Relaxed crystal structures

ScSbO4 (P-421m), relaxed in r2SCAN:
{"group": "P-42_1m", "cell": {"a": 4.712, "c": 6.378}, "sites": [["Sc", "2c", 0, 0.5, 0.1166], ["Sb", "2c", 0, 0.5, 0.6224], ["O", "4e", 0.3092, 0.8092, 0.1442], ["O", "4e", 0.3021, 0.8021, 0.6134]]}

ScSnSbO6 (Cmmm), relaxed in r2SCAN:
{"group": "Cmmm", "cell": {"a": 6.648, "b": 20.504, "c": 3.16}, "sites": [["Sn", "2a", 0, 0, 0], ["Sn", "2c", 0.5, 0, 0.5], ["Sb", "4i", 0, 0.332, 0], ["Sc", "4j", 0, 0.1637, 0.5], ["O", "4g", 0.3085, 0, 0], ["O", "8p", 0.2927, 0.3329, 0], ["O", "4j", 0, 0.064, 0.5], ["O", "4j", 0, 0.2712, 0.5], ["O", "4j", 0, 0.3969, 0.5]]}

ScSbO4 (P21/c), relaxed in r2SCAN:
{"group": "P2_1/c", "cell": {"a": 6.383, "b": 4.73, "c": 5.655, "beta": 123.8}, "sites": [["Sc", "2a", 0, 0, 0], ["Sb", "2b", 0.5, 0, 0], ["O", "4e", 0.1703, 0.32, 0.3066], ["O", "4e", 0.6433, 0.2882, 0.3118]]}
